Relaxed structures from a DFT study of Ge on Si's site next to a vacancy of Si in SiO2 (P3221)

They can include metastable forms, forms that only their symmetry keeps from distorting, and reference structures, such as a clean host or a free molecule. Many lattices were held, and may come from another functional. Learned potentials proposed many of the starting structures, and made any amorphous part.

A supercell with the defect (1 Ge, 96 O and 46 Si atoms), relaxed in r2SCAN:
143
Lattice="-12.2981 4.2602 0 -2.4596 -12.7805 0 7.3788 4.2602 10.8321" pbc="T T T"
Si -6.132 -10.449 0.049
Si -1.18 -1.965 0.05
Si -10.997 -1.889 0.037
Si -8.437 2.07 0.127
O -2.165 -6.203 0.54
O -4.677 -10.074 0.634
O -7.117 -6.056 0.621
O -4.565 -1.768 0.623
O -9.554 -1.64 0.712
O -11.999 2.544 0.652
O -7.006 2.195 0.838
O -2.173 -10.684 0.998
O -9.499 -7.079 0.987
O -7.08 -2.457 1.141
O -4.651 -6.735 1.198
O -12.01 -2.469 1.17
O -2.114 -2.529 1.238
O -9.562 1.766 1.231
O -4.51 1.757 1.304
Si -11.062 -6.833 1.36
Si -3.67 -10.618 1.756
Si -6.128 -6.523 1.813
Si -1.197 -6.535 1.787
Si -3.596 -2.274 1.808
Si -8.535 -2.246 1.812
Si -11.027 2.012 1.837
Si -5.957 1.881 2.004
O -11.554 -8.024 2.33
O -11.02 -5.471 2.315
O -1.657 0.711 2.317
O -9.092 -3.657 2.354
O -4.203 -3.639 2.397
O 0.741 -3.637 2.444
O -6.623 -7.904 2.479
O -1.741 -7.823 2.587
O -6.367 0.478 2.685
O -1.215 -5.318 2.845
O -3.56 -9.625 3.018
O -6.083 -5.386 2.965
O -8.416 -1.173 3.016
O 1.319 -1.152 3.029
O -3.476 -1.148 2.955
O -5.934 3.058 3.118
Si -10.131 -4.481 3.286
Si -2.49 -0.004 3.517
Si -0.18 -4.326 3.574
Si -5.128 -4.236 3.573
Si -9.983 4.258 3.578
Si -7.407 -8.585 3.719
Si -2.681 -8.467 3.732
Si -7.5 -0.048 3.713
O -11.1 -3.432 4.074
O -6.057 -3.079 4.213
O -8.421 1.184 4.207
O 1.453 1.219 4.187
O -3.448 1.042 4.269
O -1.046 -3.225 4.364
O -3.68 -7.408 4.452
O -9.233 -5.176 4.456
O -8.218 -7.496 4.562
O 0.786 -5.135 4.586
O -1.43 -0.622 4.567
O -4.142 -4.823 4.701
O -9.018 3.675 4.743
O -3.897 3.548 4.755
O -1.739 -9.131 4.867
O -6.743 -0.654 5.001
Si 1.245 -6.545 5.225
Si -1.048 -1.968 5.372
Si -3.506 2.149 5.435
Si -8.463 2.299 5.381
Si 1.346 2.268 5.415
Si -8.51 -6.207 5.477
Si -3.685 -6.149 5.491
Si -6.117 -2.064 5.469
O -9.561 -2.12 5.837
O -2.168 -5.975 6.013
O -4.64 -1.816 6.043
O 0.414 -1.792 6.023
O -7.002 2.522 6.025
O -2.059 2.318 6.11
O 2.8 2.548 6.052
O -7.18 -5.644 6.254
O 0.248 -6.916 6.447
O -2.111 -2.243 6.547
O -7.083 -2.653 6.623
O 2.873 -2.479 6.573
O -4.579 1.685 6.551
O 0.419 1.655 6.592
O -7.06 6.134 6.66
O -4.679 -6.308 6.757
Si -1.158 -6.533 7.143
Si -8.594 -2.35 7.112
Si 1.401 -2.29 7.199
Si -3.563 -2.074 7.212
Si -5.998 2.077 7.213
Si -1.025 1.891 7.267
Si 3.76 2.055 7.259
Si -6.111 -5.994 7.464
O 0.935 -3.703 7.826
O -1.755 -7.847 7.85
O 3.248 0.648 7.86
O 3.195 -7.882 7.952
O -3.9 -3.416 8.023
O -1.479 0.543 8.012
O -6.598 0.806 8.018
O 3.725 -5.289 8.053
O -4.075 5.362 8.116
O -5.796 3.323 8.212
O -0.996 -5.394 8.269
O -3.621 -0.86 8.264
O 1.415 -1.176 8.366
O -1.003 3.051 8.379
O 3.759 3.157 8.446
O -6.029 -4.847 8.66
Si -0.108 -4.241 8.94
Si -7.656 -0.023 8.908
Si 2.341 -0.03 9.013
Si -0.109 4.209 9.036
Si 2.24 -8.487 9.103
Si -2.603 0.076 9.077
Si -5.019 4.453 9.052
O -1.009 -2.997 9.434
Ge -4.718 -3.897 9.476
O 1.327 -7.31 9.722
O 3.669 -3.273 9.702
O 1.393 1.065 9.714
O -3.464 1.299 9.671
O -6.108 5.439 9.72
O -1.1 5.184 9.832
O -6.643 -0.888 9.935
O 3.298 -0.69 10.136
O 0.93 3.611 10.112
O -3.694 -5.058 10.215
O 0.633 -4.841 10.248
O -4.158 3.753 10.234
O -1.859 -0.685 10.295
O 5.621 3.678 10.282
O -7.209 -2.153 10.389
O -4.556 -2.641 10.775
Si -1.165 -2.072 10.75
Si 3.714 -2.091 10.812
Si 1.352 2.236 10.825
